Relaxed structures from a DFT study of interstitial H in amorphous Ga-Zn oxide (Ga:Zn = 1:5)

They can include metastable forms and reference structures, such as a clean host or a free molecule. Learned potentials proposed many of the starting structures, and made any amorphous part.

A periodic cell (Ga12HO78Zn60, charge -1), relaxed in r2SCAN:
151
Lattice="12.3414 0 0 0 12.3414 0 0 0 12.3414" pbc="T T T"
Zn 3.495 7.576 0.006
Zn 6.3 2.586 0.337
Zn 3.149 10.239 0.316
Ga 0.215 11.685 0.292
O 0.864 3.821 0.505
Zn 2.833 2.799 0.572
Zn 6.39 10.9 0.578
O 4.511 11.563 0.687
O 4.842 3.77 0.758
Zn 11.907 8.312 0.811
O 8.065 2.197 0.891
Ga 1.522 5.48 1.009
Zn 8.66 8.168 0.956
O 9.589 12.026 1.093
Zn 9.181 3.792 1.335
O 6.888 9.077 1.295
O 0.149 6.602 1.419
O 0.016 10.188 1.444
O 0.015 0.727 1.469
Ga 6.224 7.35 1.526
O 2.809 8.709 1.453
O 7.831 6.474 1.66
O 10.219 8.62 1.936
Ga 8.306 0.711 1.997
Zn 0.245 2.742 2.062
Zn 10.418 10.566 2.089
Zn 4.502 4.976 2.243
O 6.984 11.828 2.165
O 2.357 2.38 2.317
O 10.92 3.739 2.435
O 2.575 5.29 2.513
Zn 1.521 9.805 2.627
Zn 11.493 5.591 2.726
Zn 4.426 11.78 2.678
Zn 1.594 0.684 2.835
O 4.988 6.892 2.79
Zn 11.069 0.599 3.11
O 8.178 3.881 3.226
Zn 3.849 8.481 3.173
Zn 7.04 10.096 3.156
O 2.44 11.444 3.247
Zn 8.177 5.824 3.437
O 5.051 10.009 3.402
O 4.798 1.114 3.51
O 9.165 1.237 3.571
Zn 3.68 2.627 3.777
Ga 9.985 8.165 3.772
O 0.171 1.598 3.862
O 4.986 4.13 3.895
O 10.064 6.295 3.904
O 10.411 11.304 3.893
Zn 9.786 3.078 3.97
O 8.317 8.858 4.037
Zn 6.683 3.329 4.302
Ga 2.192 5.226 4.345
O 2.236 8.961 4.257
O 0.425 5.839 4.441
Zn 5.175 6.04 4.724
O 11.415 8.687 4.75
Zn 0.766 7.798 4.871
O 7.034 5.95 4.978
Zn 5.599 0.462 5.113
O 2.341 3.509 5.088
O 7.052 11.26 5.093
Zn 8.836 12.206 5.06
Zn 2.42 10.957 5.202
Zn 0.442 2.752 5.301
O 3.379 6.254 5.285
Zn 5.253 10.165 5.363
Zn 11.301 10.523 5.427
O 10.861 3.353 5.529
Zn 11.012 5.389 5.525
O 6.349 2.153 5.768
Zn 8.031 9.668 5.78
O 4.152 11.634 5.966
O 5.198 8.446 6.101
O 0.681 11.003 6.207
Zn 3.367 7.902 6.383
Ga 7.661 6.481 6.586
O 9.651 10.584 6.55
O 1.457 7.961 6.717
O 8.778 0.955 6.764
O 9.321 5.739 6.779
Zn 10.351 2.108 6.976
Zn 2.749 3.247 7.037
O 0.936 2.319 7.125
O 7.956 8.249 7.123
Ga 7.139 1.671 7.342
O 11.973 5.338 7.36
Zn 0.807 0.328 7.464
Zn 0.635 9.543 7.535
H 2.463 12.198 7.54
Zn 1.294 6.307 7.632
O 6.274 6.002 7.762
Zn 9.648 8.955 7.796
Zn 4.137 0.184 7.881
Zn 5.822 8.113 7.896
O 11.207 0.599 8.005
O 6.096 0.405 8.193
O 2.552 4.897 8.15
Ga 10.296 5.247 8.201
Zn 9.506 11.889 8.164
Zn 0.043 3.565 8.268
O 3.654 2.152 8.362
Zn 4.312 5.703 8.363
O 3.865 7.58 8.362
O 11.425 8.63 8.4
O 10.362 3.435 8.507
O 7.521 2.914 8.671
Zn 6.841 4.626 9.038
O 1.435 9.916 9.255
O 9.369 10.204 9.325
O 1.144 0.568 9.536
O 1.184 6.891 9.623
Zn 2.58 8.371 9.551
Zn 2.106 2.219 9.708
Zn 9.139 2.455 9.717
O 6.316 8.626 9.667
Zn 4.841 2.6 9.825
O 10.465 6.197 9.764
Ga 11.819 7.497 9.807
O 8.801 0.528 9.916
Zn 11.629 0.934 9.903
O 4.954 4.563 9.863
O 3.945 11.642 9.858
Zn 6.885 0.239 9.986
Ga 2.092 11.411 10.03
O 0.728 3.654 10.07
Zn 1.928 5.16 10.159
Zn 5.062 10.029 10.298
Zn 11.019 10.045 10.292
Zn 7.948 9.533 10.352
O 7.618 5.441 10.578
Zn 6.661 7.118 10.807
O 6.715 10.906 11.039
O 5.899 1.559 11.095
O 10.62 2.13 11.072
O 3.586 9.044 11.099
Ga 9.231 6.041 11.192
O 11.389 11.682 11.197
O 3.258 2.108 11.25
O 11.56 8.503 11.296
O 8.57 7.823 11.407
Zn 4.264 0.446 11.549
Zn 11.648 3.691 11.6
Zn 9.684 0.416 11.677
Zn 4.689 5.051 11.673
O 2.715 5.791 11.909
O 1.873 11.473 11.891
O 10.065 4.822 12.255
O 5.365 6.834 12.27

A periodic cell (Ga12HO78Zn60, charge -1), relaxed in HSE06:
151
Lattice="12.3414 0 0 0 12.3414 0 0 0 12.3414" pbc="T T T"
Zn 3.503 7.577 0.016
Zn 6.293 2.579 0.338
Zn 3.149 10.238 0.29
Ga 0.219 11.676 0.282
O 0.866 3.83 0.502
Zn 2.831 2.821 0.565
Zn 6.38 10.893 0.587
O 4.506 11.559 0.691
O 4.84 3.778 0.752
Zn 11.897 8.309 0.801
O 8.055 2.206 0.91
Ga 1.52 5.484 1.011
Zn 8.648 8.159 0.972
O 9.605 12.043 1.102
Zn 9.183 3.797 1.333
O 6.88 9.07 1.303
O 0.154 6.605 1.42
O 0.02 10.184 1.435
O 0.021 0.718 1.455
Ga 6.222 7.349 1.535
O 2.817 8.722 1.451
O 7.821 6.474 1.676
O 10.217 8.622 1.932
Ga 8.314 0.715 1.997
Zn 0.248 2.739 2.05
Zn 10.428 10.565 2.087
Zn 4.493 4.978 2.241
O 7.006 11.827 2.155
O 2.362 2.372 2.306
O 10.924 3.745 2.425
O 2.566 5.281 2.514
Zn 1.53 9.81 2.622
Zn 11.5 5.597 2.735
Zn 4.411 11.78 2.68
Zn 1.582 0.686 2.817
O 4.979 6.894 2.785
Zn 11.065 0.601 3.096
O 8.185 3.885 3.243
Zn 3.85 8.496 3.173
Zn 7.035 10.105 3.162
O 2.429 11.452 3.248
O 5.051 10.018 3.411
O 4.802 1.113 3.506
Zn 8.184 5.823 3.452
O 9.167 1.237 3.57
O 0.163 1.608 3.844
Zn 3.682 2.627 3.76
Ga 9.993 8.169 3.766
O 4.988 4.13 3.885
O 10.07 6.304 3.906
O 10.419 11.309 3.885
Zn 9.798 3.075 3.96
O 8.33 8.864 4.027
Zn 6.682 3.334 4.309
Ga 2.195 5.223 4.346
O 2.235 8.967 4.256
O 0.434 5.838 4.445
Zn 5.175 6.032 4.708
O 11.418 8.687 4.742
Zn 0.771 7.801 4.878
O 7.032 5.965 4.985
Zn 5.597 0.474 5.112
O 2.343 3.509 5.084
O 7.053 11.255 5.095
Zn 8.832 12.207 5.061
Zn 2.41 10.967 5.2
Zn 0.445 2.75 5.292
O 3.382 6.249 5.281
Zn 5.248 10.188 5.37
Zn 11.296 10.521 5.419
O 10.865 3.353 5.528
Zn 11.011 5.386 5.53
O 6.355 2.155 5.775
Zn 8.038 9.656 5.772
O 4.141 11.657 5.961
O 5.191 8.481 6.123
O 0.672 11.003 6.21
Zn 3.377 7.887 6.391
O 9.646 10.586 6.544
Ga 7.665 6.478 6.59
O 1.464 7.957 6.72
O 8.774 0.961 6.763
O 9.317 5.728 6.787
Zn 10.342 2.114 6.979
Zn 2.739 3.241 7.039
O 0.931 2.314 7.118
O 7.966 8.24 7.117
Ga 7.139 1.673 7.347
O 11.971 5.341 7.364
Zn 0.801 0.327 7.47
Zn 0.647 9.538 7.537
Zn 1.294 6.306 7.638
H 2.453 12.125 7.591
O 6.278 5.996 7.758
Zn 9.648 8.972 7.796
Zn 4.138 0.184 7.883
Zn 5.824 8.097 7.901
O 11.197 0.603 8.009
O 2.552 4.892 8.15
O 6.103 0.408 8.196
Ga 10.299 5.243 8.2
Zn 9.501 11.895 8.16
Zn 0.047 3.567 8.263
O 3.646 2.145 8.362
Zn 4.314 5.693 8.365
O 3.865 7.565 8.367
O 11.425 8.638 8.405
O 10.368 3.438 8.509
O 7.528 2.919 8.664
Zn 6.84 4.626 9.045
O 1.444 9.911 9.255
O 9.366 10.207 9.326
O 1.137 0.565 9.545
O 1.174 6.889 9.623
Zn 2.58 8.365 9.553
Zn 2.103 2.205 9.714
Zn 9.142 2.45 9.713
O 6.322 8.624 9.667
Zn 4.823 2.597 9.834
O 10.459 6.203 9.752
Ga 11.814 7.497 9.798
O 8.799 0.53 9.925
Zn 11.622 0.92 9.903
O 4.956 4.557 9.866
O 3.946 11.633 9.867
Zn 6.884 0.241 9.994
Ga 2.095 11.412 10.012
O 0.733 3.651 10.064
Zn 1.918 5.162 10.159
Zn 5.068 10.023 10.3
Zn 11.02 10.038 10.286
Zn 7.945 9.537 10.352
O 7.623 5.451 10.572
Zn 6.672 7.128 10.823
O 6.713 10.904 11.047
O 5.891 1.556 11.1
O 10.625 2.129 11.071
O 3.596 9.028 11.096
Ga 9.232 6.046 11.183
O 11.386 11.673 11.199
O 3.256 2.102 11.253
O 11.557 8.493 11.286
O 8.576 7.821 11.419
Zn 4.26 0.437 11.545
Zn 11.647 3.693 11.592
Zn 9.698 0.422 11.681
Zn 4.69 5.061 11.671
O 2.711 5.796 11.914
O 1.867 11.462 11.872
O 10.06 4.828 12.242
O 5.37 6.834 12.278

A periodic cell (Ga12HO78Zn60, charge -1), relaxed in r2SCAN:
151
Lattice="12.3414 0 0 0 12.3414 0 0 0 12.3414" pbc="T T T"
Ga 0.298 11.71 0.163
Zn 3.173 10.255 0.287
O 0.94 3.809 0.512
Zn 6.381 2.658 0.592
Zn 2.94 2.872 0.566
Zn 11.85 8.173 0.684
Zn 6.374 10.946 0.652
O 4.896 3.855 0.836
O 4.49 11.572 0.799
O 8.171 2.142 1.014
Ga 1.579 5.483 0.997
Zn 8.654 8.19 1.034
O 0.01 10.094 1.056
O 9.569 11.933 1.089
Zn 9.327 3.703 1.247
O 2.785 8.692 1.342
O 6.884 9.116 1.33
O 0.075 0.693 1.389
O 0.142 6.531 1.373
Ga 6.205 7.396 1.555
O 7.797 6.493 1.691
Zn 10.549 10.497 1.927
Zn 0.275 2.674 1.987
O 10.279 8.538 1.968
Ga 8.378 0.619 2.099
O 2.485 2.324 2.279
O 6.945 11.866 2.266
O 10.924 3.657 2.413
Zn 4.554 5.036 2.367
Zn 1.31 9.719 2.384
O 2.607 5.338 2.509
Zn 11.514 5.522 2.708
Zn 1.684 0.661 2.764
O 4.983 6.968 2.832
Zn 4.344 11.717 2.809
Zn 3.656 8.461 3.124
O 2.305 11.299 3.111
Zn 11.231 0.471 3.234
Zn 6.944 10.094 3.206
O 8.171 3.758 3.345
Zn 8.201 5.698 3.388
O 4.936 9.932 3.456
O 11.29 10.984 3.611
O 9.282 0.933 3.734
O 0.27 1.642 3.783
Zn 3.689 2.616 3.807
Ga 9.955 8.108 3.799
O 4.935 4.069 3.932
O 10.06 6.231 3.856
O 4.411 0.856 4
Zn 9.781 2.93 3.953
O 1.855 8.797 3.98
O 8.299 8.859 3.982
Ga 2.254 5.308 4.347
O 0.409 5.756 4.41
Zn 6.657 3.616 4.58
Zn 5.274 6.591 4.823
Zn 0.555 7.699 4.908
Zn 1.888 10.617 4.896
O 7.028 5.816 4.982
O 2.34 3.598 5.103
O 11.149 8.512 5.114
Zn 0.479 2.828 5.222
O 3.385 6.445 5.22
O 6.908 11.113 5.194
Zn 8.461 12.291 5.332
Zn 5.174 10.185 5.394
Zn 11.119 10.481 5.426
O 10.875 3.28 5.496
Zn 10.991 5.329 5.491
Zn 5.171 0.675 5.701
Zn 7.928 9.526 5.764
O 6.315 2.322 5.97
O 5.405 8.306 5.997
O 3.347 10.18 6.168
O 0.532 11.061 6.26
Zn 3.371 8.049 6.43
O 9.484 10.716 6.456
Ga 7.715 6.356 6.588
O 9.332 5.544 6.735
O 1.404 7.955 6.671
O 8.672 1.054 6.933
H 3.377 10.806 6.911
Zn 10.336 2.136 6.985
O 0.961 2.253 7.029
Zn 2.8 3.208 6.991
O 8.067 8.128 7.098
Zn 0.586 0.351 7.321
O 11.996 5.339 7.328
Ga 7.191 2.022 7.536
Zn 0.636 9.527 7.503
Zn 1.337 6.299 7.57
Zn 9.663 9.021 7.723
O 6.318 5.984 7.79
Zn 5.902 8.049 7.872
Zn 4.467 0.378 8.015
O 11.107 0.611 8.03
O 2.579 4.897 8.1
Zn 0.197 3.582 8.194
Ga 10.322 5.153 8.18
Zn 9.411 11.959 8.246
Zn 4.355 5.657 8.318
O 3.929 7.561 8.316
O 3.605 2.183 8.395
O 11.42 8.752 8.437
O 10.58 3.379 8.54
O 7.915 3.284 8.673
O 6.138 1.13 8.755
O 1.627 9.943 9.098
Zn 6.861 4.73 9.21
O 1.241 0.504 9.262
O 9.33 10.254 9.268
Zn 2.641 8.353 9.505
O 1.195 6.902 9.57
O 6.366 8.685 9.625
Zn 2.122 2.197 9.707
O 10.388 6.223 9.675
Ga 11.807 7.46 9.713
Zn 9.317 2.515 9.8
O 4.051 11.733 9.806
Zn 11.729 0.929 9.856
Zn 4.933 2.53 9.885
O 4.968 4.527 9.88
Ga 2.206 11.421 9.937
O 8.869 0.616 10.039
O 0.805 3.669 10.039
Zn 2.007 5.177 10.115
Zn 11.013 10.03 10.222
Zn 5.123 10.092 10.256
Zn 7.001 0.392 10.359
Zn 7.986 9.584 10.398
O 7.562 5.528 10.779
Zn 6.673 7.249 10.874
O 3.636 9.1 11.035
O 10.793 2.113 11.126
O 6.743 10.931 11.114
O 11.457 11.686 11.079
O 3.268 2.11 11.241
Ga 9.244 6.101 11.198
O 11.485 8.438 11.2
O 5.898 1.592 11.43
O 8.6 7.899 11.456
Zn 11.766 3.73 11.564
Zn 4.241 0.478 11.679
Zn 4.783 5.069 11.695
Zn 9.824 0.45 11.753
O 1.98 11.56 11.779
O 2.751 5.792 11.871
O 10.121 4.823 12.176
O 5.36 6.894 12.288
Zn 3.498 7.593 12.255

A periodic cell (Ga12HO78Zn60, charge -1), relaxed in HSE06:
151
Lattice="12.3414 0 0 0 12.3414 0 0 0 12.3414" pbc="T T T"
Ga 0.296 11.698 0.168
Zn 3.175 10.252 0.273
O 0.939 3.818 0.505
Zn 6.378 2.657 0.599
Zn 2.94 2.886 0.565
Zn 11.844 8.172 0.678
Zn 6.366 10.934 0.66
O 4.895 3.863 0.837
O 4.488 11.566 0.799
O 8.175 2.161 1.031
Ga 1.576 5.486 0.995
Zn 8.642 8.17 1.045
O 0.014 10.088 1.063
O 9.588 11.949 1.099
Zn 9.39 3.671 1.163
O 2.785 8.7 1.341
O 6.879 9.106 1.335
O 0.075 0.687 1.382
O 0.142 6.529 1.367
Ga 6.202 7.394 1.567
O 7.784 6.487 1.708
Zn 10.553 10.491 1.933
Zn 0.279 2.67 1.976
O 10.276 8.536 1.957
Ga 8.387 0.626 2.098
O 2.472 2.317 2.267
O 6.966 11.867 2.251
O 10.917 3.656 2.395
Zn 4.544 5.037 2.373
Zn 1.323 9.733 2.39
O 2.595 5.328 2.507
Zn 11.515 5.523 2.708
Zn 1.665 0.661 2.764
O 4.973 6.97 2.829
Zn 4.338 11.716 2.813
Zn 3.657 8.473 3.118
O 2.303 11.309 3.123
Zn 11.219 0.475 3.224
Zn 6.95 10.105 3.208
O 8.138 3.743 3.411
Zn 8.194 5.669 3.397
O 4.941 9.936 3.453
O 11.282 10.995 3.61
O 9.279 0.934 3.733
O 0.255 1.649 3.774
Zn 3.672 2.622 3.791
O 10.056 6.226 3.846
Ga 9.963 8.098 3.785
Zn 9.768 2.935 3.943
O 4.913 4.078 3.941
O 4.42 0.874 3.977
O 1.86 8.804 3.984
O 8.32 8.863 3.965
Ga 2.253 5.299 4.346
O 0.411 5.754 4.406
Zn 6.623 3.616 4.613
Zn 5.263 6.591 4.824
Zn 0.57 7.696 4.909
Zn 1.904 10.615 4.909
O 7.021 5.836 4.992
O 2.328 3.596 5.104
O 11.16 8.506 5.088
Zn 0.472 2.818 5.222
O 3.372 6.439 5.221
O 6.923 11.089 5.186
Zn 8.451 12.289 5.333
Zn 5.188 10.164 5.39
Zn 11.132 10.468 5.416
O 10.867 3.28 5.492
Zn 10.984 5.324 5.485
Zn 5.119 0.703 5.702
Zn 7.963 9.519 5.747
O 6.279 2.332 6.007
O 5.399 8.296 6.006
O 3.361 10.19 6.173
O 0.534 11.06 6.266
Zn 3.377 8.044 6.439
O 9.5 10.715 6.455
Ga 7.717 6.366 6.587
O 9.332 5.556 6.738
O 1.411 7.953 6.676
O 8.655 1.054 6.931
H 3.428 10.856 6.873
Zn 10.308 2.152 6.988
O 0.955 2.253 7.031
Zn 2.79 3.209 6.997
O 8.073 8.132 7.094
Zn 0.574 0.353 7.329
O 11.999 5.34 7.323
Ga 7.172 2.007 7.549
Zn 0.653 9.527 7.508
Zn 1.341 6.295 7.57
Zn 9.662 9.038 7.729
O 6.33 5.983 7.794
Zn 5.906 8.035 7.88
Zn 4.456 0.373 8.032
O 11.097 0.63 8.033
O 2.589 4.899 8.101
Zn 0.185 3.583 8.188
Ga 10.33 5.167 8.169
Zn 9.412 11.965 8.243
Zn 4.365 5.653 8.327
O 3.932 7.554 8.325
O 3.605 2.188 8.404
O 11.423 8.763 8.434
O 10.569 3.398 8.54
O 7.901 3.265 8.678
O 6.132 1.116 8.77
O 1.623 9.939 9.113
Zn 6.871 4.729 9.209
O 1.237 0.495 9.268
O 9.332 10.261 9.275
Zn 2.642 8.352 9.505
O 1.191 6.901 9.566
O 6.37 8.683 9.63
Zn 2.13 2.182 9.712
O 10.392 6.244 9.652
Ga 11.813 7.472 9.702
Zn 9.317 2.51 9.796
O 4.041 11.722 9.823
Zn 11.725 0.917 9.859
Zn 4.927 2.526 9.895
O 4.981 4.525 9.89
Ga 2.201 11.416 9.944
O 0.817 3.662 10.023
O 8.868 0.617 10.051
Zn 2.003 5.18 10.108
Zn 11.016 10.026 10.221
Zn 5.125 10.086 10.263
Zn 7 0.392 10.37
Zn 7.98 9.588 10.393
O 7.58 5.54 10.763
Zn 6.684 7.253 10.89
O 3.641 9.087 11.037
O 10.796 2.115 11.127
O 6.74 10.929 11.12
O 11.46 11.68 11.083
Ga 9.257 6.116 11.17
O 11.491 8.433 11.192
O 3.268 2.098 11.251
O 5.898 1.59 11.444
Zn 11.788 3.729 11.532
O 8.61 7.899 11.462
Zn 4.247 0.47 11.678
Zn 4.783 5.077 11.7
Zn 9.838 0.445 11.753
O 1.968 11.547 11.779
O 2.746 5.797 11.872
O 10.142 4.834 12.127
O 5.367 6.894 12.297
Zn 3.506 7.593 12.267
